Relaxed structures from a DFT study of 4H-SiC (P63mc) with Al on 6.25% of the Si sites (3.0×10²¹ cm⁻³); periodic array of neutral dopants, site beside 4 C (hexagonal), at the undoped r2SCAN lattice

They can include metastable forms, forms that only their symmetry keeps from distorting, and reference structures, such as a clean host or a free molecule. Many lattices were held, and may come from another functional.

A doped cell (AlSi15C16), relaxed in r2SCAN on the undoped crystal's lattice:
{"group": "P3m1", "cell": {"a": 6.156, "c": 10.077}, "sites": [["Al", "1a", 0, 0, 0.0022], ["C", "1a", 0, 0, 0.1959], ["C", "1a", 0, 0, 0.6874], ["C", "1b", "1/3", "2/3", 0.9371], ["C", "1c", "2/3", "1/3", 0.4378], ["C", "3d", 0.0003, 0.5001, 0.1875], ["C", "3d", 0.0006, 0.5003, 0.686], ["C", "3d", 0.1673, 0.3346, 0.4388], ["C", "3d", 0.3464, 0.1732, 0.9341], ["Si", "1a", 0, 0, 0.4995], ["Si", "1b", "1/3", "2/3", 0.7493], ["Si", "1c", "2/3", "1/3", 0.2498], ["Si", "3d", 0.0006, 0.5003, 0.4997], ["Si", "3d", 0.1659, 0.3319, 0.2512], ["Si", "3d", 0.3356, 0.1678, 0.75], ["Si", "3d", 0.5005, 0.0009, 0.0002]]}

A doped cell (AlSi15C16), relaxed in r2SCAN on the undoped crystal's lattice:
{"group": "P3m1", "cell": {"a": 6.156, "c": 10.077}, "sites": [["Al", "1c", "2/3", "1/3", 0.2524], ["C", "1a", 0, 0, 0.1874], ["C", "1a", 0, 0, 0.687], ["C", "1b", "1/3", "2/3", 0.9353], ["C", "1c", "2/3", "1/3", 0.4467], ["C", "3d", 0.0012, 0.5006, 0.6883], ["C", "3d", 0.0124, 0.5062, 0.1838], ["C", "3d", 0.1669, 0.3338, 0.4381], ["C", "3d", 0.333, 0.1665, 0.9377], ["Si", "1a", 0, 0, 0.0002], ["Si", "1a", 0, 0, 0.4993], ["Si", "1b", "1/3", "2/3", 0.7499], ["Si", "3d", 0.0015, 0.5008, 0.9999], ["Si", "3d", 0.1675, 0.3351, 0.2499], ["Si", "3d", 0.3333, 0.1666, 0.7498], ["Si", "3d", 0.5007, 0.0014, 0.5009]]}
